Relaxed structures: amorphous C64B18N18 at 2.309 g/cm³

A learned potential made each cell by melting and quenching, and DFT then relaxed it at 0 K.

A cell of the glass, at a fixed density (18 B, 64 C and 18 N atoms), relaxed in r2SCAN+rVV10:
100
Lattice="9.5613 0 0 0 9.5613 0 0 0 9.5613" pbc="T T T"
C 3.486 4.637 0.085
C 7.64 6.479 0.104
C 6.554 8.592 0.13
C 6.872 3.482 0.251
N 2.316 7.657 0.563
N 0.695 9.364 0.627
C 7.7 9.304 0.659
C 7.609 1.209 0.808
C 4.702 4.417 0.758
N 2.41 5.175 0.75
B 9.072 8.428 0.872
C 8.045 5.481 1.043
C 7.734 4.087 1.144
B 2.886 6.49 1.215
B 1.765 8.727 1.391
N 4.403 1.906 1.74
C 8.329 1.798 1.866
C 8.473 3.206 1.945
B 4.49 0.627 2.012
C 8.942 6.001 1.967
N 4.757 4.287 2.124
N 4.457 8.906 2.144
N 3.788 6.552 2.304
C 9.317 7.413 2.285
B 4.699 2.913 2.649
C 9.167 1.027 2.73
C 9.432 3.756 2.782
C 0.031 5.109 2.802
B 4.314 5.366 2.915
B 4.391 7.742 2.853
C 1.938 9.106 2.986
C 0.801 1.643 3.172
C 0.938 7.081 3.329
C 8.532 8.113 3.393
C 0.816 3 3.459
C 8.685 9.46 3.609
C 1.81 0.796 3.658
C 0.939 5.735 3.653
C 1.747 8.086 3.916
N 4.888 2.844 4.09
N 7.524 6.076 4.207
N 4.869 7.664 4.245
N 4.587 5.291 4.312
C 1.611 3.536 4.515
C 8.072 7.229 4.471
B 5.26 4.108 4.645
C 1.592 4.99 4.68
B 5.241 8.894 4.67
N 5.51 0.553 4.859
C 8.382 0.395 4.959
C 2.281 1.096 4.967
N 8.201 1.701 5.112
B 4.934 1.778 5.056
B 4.833 6.481 5.087
C 2.284 2.54 5.317
B 7.471 5.182 5.316
C 1.974 8.233 5.334
N 6.498 4.129 5.419
C 8.388 7.639 5.816
C 2.489 9.489 5.817
C 1.737 5.745 5.893
C 8.296 9.017 6.072
C 7.556 2.053 6.24
C 1.716 7.132 6.213
C 6.67 3.143 6.312
C 3.099 2.992 6.389
N 8.323 5.327 6.458
N 5.032 6.468 6.46
C 4.365 2.181 6.568
C 8.662 6.542 6.72
C 3.249 9.488 7.036
C 1.663 5.009 7.113
C 7.278 1.182 7.312
C 5.617 2.918 7.326
C 2.73 4.012 7.257
C 7.842 9.481 7.35
C 4.067 0.977 7.391
B 5.114 5.824 7.64
C 1.305 7.272 7.707
C 9.511 6.778 7.965
N 0.788 1.396 8.077
C 5.121 4.143 8.071
C 3.323 8.411 8.053
C 6.258 1.788 8.229
C 1.014 5.693 8.175
C 3.658 4.29 8.299
B 5.089 0.838 8.511
B 7.848 8.642 8.62
B 0.688 2.583 8.72
C 2.236 7.821 8.658
C 4.558 8.139 8.74
C 5.195 6.857 8.868
B 0.783 0.548 9.079
C 8.654 7.357 9.061
C 5.317 9.15 9.24
C 5.675 4.133 9.402
C 6.947 2.134 9.509
N 0.688 3.633 9.459
B 1.232 4.888 9.492
C 6.382 7.13 9.552

A cell of the glass, at a fixed density (18 B, 64 C and 18 N atoms), relaxed in r2SCAN+rVV10:
100
Lattice="9.5613 0 0 0 9.5613 0 0 0 9.5613" pbc="T T T"
C 9.358 2.539 0.033
B 7.036 7.192 0.086
C 2.07 9.106 0.083
N 0.469 5.497 0.158
C 4.089 0.604 0.329
C 1.271 0.66 0.515
N 7.812 6.218 0.509
N 4.335 3.515 0.747
C 3.34 9.065 0.745
C 6.765 3.165 0.766
C 8.751 5.37 0.756
B 1.825 5.687 0.753
B 5.419 2.534 0.868
C 5.088 1.107 1.215
C 9.535 3.025 1.301
C 8.721 4.197 1.774
N 3.515 8.322 1.824
C 1.288 1.114 1.86
C 7.434 3.385 1.949
B 3.75 3.834 1.934
C 5.6 0.199 2.117
N 2.014 6.256 2.064
C 0.801 2.393 2.26
B 2.216 7.677 2.27
N 6.946 0.033 2.475
B 7.142 8.134 2.713
B 4.758 8.551 2.684
N 5.861 7.51 2.772
C 1.754 0.322 2.941
N 3.247 4.338 2.991
N 1.357 8.521 2.966
C 9.133 4.851 3.089
C 8.406 7.377 3.081
B 2.454 5.455 3.186
C 8.211 6.012 3.247
C 7.017 3.08 3.437
B 7.601 0.722 3.546
C 1.029 2.943 3.53
C 6.878 5.532 3.489
C 5.806 6.394 3.513
B 9.526 8.353 3.6
C 0.439 4.226 3.935
N 8.843 0.181 3.998
C 2.397 0.939 4.018
C 6.59 4.262 4.057
C 6.902 1.923 4.242
C 4.092 8.619 4.193
C 2.007 2.287 4.337
C 4.808 6.24 4.486
N 2.006 5.896 4.595
C 3.494 0.296 4.704
C 3.896 7.336 4.663
C 0.961 4.984 5.207
C 5.867 4.262 5.277
C 2.66 6.847 5.251
N 0.042 8.076 5.253
B 8.966 9.466 5.366
C 2.482 2.831 5.518
C 4.952 5.306 5.517
C 4.106 1.022 5.722
C 6.463 1.985 5.674
C 9.329 5.697 5.97
C 8.87 7.049 5.958
C 1.815 3.99 6.182
C 3.297 2.027 6.349
C 6.176 3.267 6.256
C 5.459 1.047 6.371
N 2.196 7.405 6.365
B 0.989 8.131 6.356
C 7.736 7.515 6.722
C 8.532 0.328 6.795
C 8.584 4.841 6.805
N 2.782 4.803 7.017
B 4.253 5.41 6.95
C 7.532 8.912 7.144
C 1.015 3.194 7.229
C 6.848 6.502 7.235
C 7.27 5.191 7.253
N 4.237 6.923 7.54
B 3.029 7.686 7.543
C 0.973 9.047 7.547
C 9.274 3.799 7.579
C 6.321 4.039 7.75
C 0.089 0.495 7.815
C 5.353 0.808 7.819
C 3.08 1.881 7.771
C 1.683 2.243 8.041
B 5.565 7.104 7.971
N 5.017 4.628 8.1
B 6.367 9.22 8.144
C 2.172 5.019 8.158
B 0.651 4.871 8.441
C 2.088 8.648 8.364
C 4.107 1.126 8.485
C 8.498 3.211 8.67
C 7.175 3.471 8.949
C 0.658 1.479 8.968
N 6.081 8.017 9.08
B 4.206 4.511 9.254
N 2.861 5.252 9.312

A cell of the glass, at a fixed density (18 B, 64 C and 18 N atoms), relaxed in r2SCAN+rVV10:
100
Lattice="9.5613 0 0 0 9.5613 0 0 0 9.5613" pbc="T T T"
B 8.749 0.015 0.08
C 8.156 6.243 0.114
N 0.917 7.37 0.214
B 4.049 6.617 0.296
C 7.631 2.788 0.742
C 9.086 2.804 0.727
C 9.347 6.778 0.715
C 3.355 2.962 0.839
C 4.794 3.017 0.945
B 5.966 5.425 0.92
C 7.445 5.423 1.025
N 2.334 9.147 0.956
N 8.04 0.038 1.13
C 1.373 8.225 1.219
N 3.831 6.333 1.67
C 2.751 2.293 1.906
C 6.903 2.513 1.908
C 0.172 2.651 1.963
C 9.204 7.225 2.01
C 5.54 2.728 2.143
B 4.824 5.344 2.057
C 3.095 9.385 2.081
C 7.756 5.462 2.444
C 0.656 8.113 2.416
B 7.632 0.306 2.461
C 3.365 1.081 2.529
C 1.51 2.615 2.535
C 8.133 6.8 2.769
C 3.463 6.994 2.803
C 7.602 1.875 2.991
C 3.193 8.298 3.037
C 8.931 2.386 3.065
N 7.512 4.583 3.342
C 4.6 5.145 3.517
N 7.222 8.922 3.455
C 7.339 7.533 3.567
C 5.358 2.852 3.742
C 3.589 1.148 3.934
N 1.451 2.587 3.882
C 3.745 6.171 3.929
B 0.957 8.488 3.904
C 0.132 2.542 4.234
B 6.842 2.247 4.321
C 5.022 4.176 4.323
C 2.565 8.554 4.337
C 4.24 2.199 4.472
B 7.657 4.68 4.745
C 2.857 0.361 4.798
B 6.779 9.339 4.765
B 7.033 7.073 5.011
N 0.074 8.543 5.019
N 6.64 1.08 5.202
C 3.277 6.337 5.21
C 7.622 3.231 5.39
C 9.071 2.796 5.472
C 2.751 7.621 5.47
C 3.727 2.794 5.629
N 7.685 5.886 5.571
N 6.532 8.255 5.662
C 4.489 4.126 5.753
C 2.423 0.871 5.995
C 3.51 5.251 6.124
C 0.378 8.873 6.23
C 2.647 2.221 6.335
B 6.363 1.45 6.497
B 8.701 6.217 6.559
C 0.165 2.81 6.722
C 6.764 3.106 6.679
C 2.586 8.144 6.748
N 0.431 5.56 6.763
B 5.859 8.616 6.842
C 1.676 9.428 6.805
C 5.456 3.779 6.865
C 1.524 2.754 7.184
C 2.786 5.005 7.262
N 5.875 0.442 7.387
C 9.106 8.589 7.38
C 1.445 5.791 7.541
C 8.419 7.442 7.512
N 5.137 7.631 7.559
B 3.704 7.668 7.749
C 8.911 2.949 7.877
C 7.528 3.052 7.909
C 4.837 3.77 8.122
C 1.301 0.199 8.235
C 3.454 4.144 8.238
B 4.826 0.654 8.262
B 6.017 6.835 8.403
C 7.58 6.833 8.527
N 9.534 9.464 8.454
C 1.492 3.008 8.609
B 1.756 6.854 8.707
N 3.728 0.676 8.876
N 3.157 7.116 8.911
C 0.136 2.977 9.042
C 6.888 3.012 9.148
C 2.721 3.456 9.224
B 2.458 0.27 9.256
C 5.496 3.214 9.259
N 5.352 6.203 9.453
